Relaxed crystal structures

Ti6Ga4N (C2221), relaxed in r2SCAN:
{"group": "C222_1", "cell": {"a": 9.648, "b": 9.729, "c": 6.854}, "sites": [["Ti", "4a", 0.0448, 0, 0], ["Ti", "4b", 0, 0.5415, 0.25], ["Ti", "8c", 0.0814, 0.285, 0.0809], ["Ti", "8c", 0.2045, 0.0846, 0.3322], ["Ga", "8c", 0.1279, 0.1947, 0.6944], ["Ga", "8c", 0.1908, 0.3773, 0.4385], ["N", "4b", 0, 0.122, 0.25]]}
